Relaxed surfaces of Ta2WRe (Fm-3m)

Miller indices refer to the conventional cell with roughly a = 6.4 Å. A slab's termination, or an adsorbate's site, needn't be the most stable one. Unless it was free, the lattice is the bulk crystal's, which may come from another functional.

A (110) slab (7 Re, 14 Ta and 7 W atoms), relaxed in r2SCAN:
28
Lattice="4.5331 0 0 0 6.4107 0 0 0 28.4992" pbc="T T F"
W 0 0 7.473
Ta 2.267 1.614 7.501
Ta 2.267 4.797 7.501
Re 0 3.205 7.574
Re 2.267 0 9.7
Ta 0 1.597 9.72
W 2.267 3.205 9.719
Ta 0 4.813 9.72
W 0 0 11.98
Ta 2.267 1.604 11.993
Re 0 3.205 11.983
Ta 2.267 4.806 11.993
Re 2.267 0 14.25
Ta 0 1.601 14.25
W 2.267 3.205 14.25
Ta 0 4.81 14.25
W 0 0 16.519
Ta 2.267 1.604 16.507
Re 0 3.205 16.516
Ta 2.267 4.806 16.507
Re 2.267 0 18.799
Ta 0 1.597 18.779
W 2.267 3.205 18.78
Ta 0 4.813 18.779
Re 0 3.205 20.926
W 0 0 21.026
Ta 2.267 1.614 20.998
Ta 2.267 4.797 20.998

A (331) slab (14 Re, 28 Ta and 14 W atoms), relaxed in r2SCAN:
56
Lattice="4.5331 0 0 0 19.7592 0 0 0 25.1951" pbc="T T F"
Re 0 2.908 7.724
Ta 2.267 1.443 7.909
Ta 0 11.334 8.036
W 2.267 9.837 8.285
W 0 19.682 8.256
Ta 0 8.29 8.626
Ta 2.267 18.137 8.619
Re 2.267 6.76 9.018
Re 0 16.65 9.068
Ta 0 5.219 9.238
Ta 2.267 15.12 9.314
W 2.267 3.651 9.521
W 0 13.553 9.658
Ta 0 2.055 10.045
Ta 2.267 11.998 9.985
Re 2.267 0.5 10.393
Re 0 10.404 10.401
Ta 2.267 8.855 10.762
Ta 0 18.713 10.788
W 0 7.281 11.115
W 2.267 17.165 11.166
Ta 2.267 5.718 11.447
Ta 0 15.591 11.513
Re 0 4.172 11.803
Re 2.267 14.067 11.85
Ta 2.267 2.606 12.185
Ta 0 12.49 12.209
W 0 1.04 12.598
W 2.267 10.92 12.598
Ta 0 9.349 12.986
Ta 2.267 19.233 13.01
Re 2.267 7.772 13.345
Re 0 17.667 13.392
Ta 0 6.248 13.682
Ta 2.267 16.121 13.748
W 2.267 4.674 14.029
W 0 14.558 14.08
Ta 0 3.126 14.407
Ta 2.267 12.984 14.433
Re 2.267 1.58 14.802
Re 0 11.435 14.794
Ta 0 0.025 15.15
Ta 2.267 9.842 15.21
W 0 8.286 15.537
W 2.267 18.188 15.674
Ta 2.267 6.719 15.881
Ta 0 16.62 15.957
Re 0 5.19 16.127
Re 2.267 15.079 16.177
Ta 2.267 3.702 16.576
Ta 0 13.549 16.569
W 0 2.157 16.939
W 2.267 12.002 16.91
Ta 0 10.505 17.159
Ta 2.267 0.637 17.286
Re 0 18.931 17.471

A (111) slab (8 Re, 16 Ta and 8 W atoms), relaxed in r2SCAN:
32
Lattice="4.5331 0 0 0 7.8515 0 0 0 29.705" pbc="T T F"
W 0 0.003 7.76
Ta 0 2.677 8.497
Ta 2.267 6.499 8.489
Re 2.267 1.284 9.285
Re 0 5.261 9.337
Ta 2.267 3.903 10.131
Ta 0 0.011 10.281
W 0 2.627 11.114
W 2.267 6.537 11.144
Ta 2.267 1.324 12.086
Ta 0 5.223 12.072
Re 0 0 13.021
Re 2.267 3.924 12.985
Ta 0 2.619 13.93
Ta 2.267 6.539 13.937
W 0 5.229 14.849
W 2.267 1.314 14.856
Ta 0 0.004 15.768
Ta 2.267 3.924 15.775
Re 0 2.619 16.72
Re 2.267 6.543 16.684
Ta 2.267 1.32 17.633
Ta 0 5.219 17.619
W 0 0.006 18.561
W 2.267 3.916 18.591
Ta 2.267 6.532 19.424
Ta 0 2.64 19.574
Re 2.267 1.282 20.368
Re 0 5.259 20.42
Ta 0 0.044 21.216
Ta 2.267 3.866 21.208
W 2.267 6.54 21.945

A (211) slab (8 Re, 16 Ta and 8 W atoms), relaxed in r2SCAN:
32
Lattice="4.5331 0 0 0 11.1037 0 0 0 24.0601" pbc="T T F"
Ta 2.267 1.049 7.583
W 2.267 3.798 7.58
Ta 2.267 6.574 7.607
Re 2.267 9.33 7.675
W 0 0.012 8.721
Ta 0 8.327 8.746
Ta 0 2.794 8.751
Re 0 5.567 8.766
Re 2.267 1.842 10.053
Ta 2.267 4.606 10.071
W 2.267 7.384 10.068
Ta 2.267 10.185 10.071
Ta 0 0.92 11.362
W 0 3.689 11.361
Ta 0 6.47 11.374
Re 0 9.249 11.356
W 2.267 0.012 12.699
Ta 2.267 2.781 12.698
Re 2.267 5.556 12.704
Ta 2.267 8.335 12.686
Re 0 1.859 14.007
Ta 0 4.62 13.989
W 0 7.421 13.992
Ta 0 10.199 13.989
Ta 2.267 0.907 15.309
W 2.267 3.689 15.339
Ta 2.267 6.478 15.314
Re 2.267 9.238 15.294
Re 0 5.475 16.385
Ta 0 2.652 16.477
Ta 0 8.231 16.453
W 0 11.007 16.48
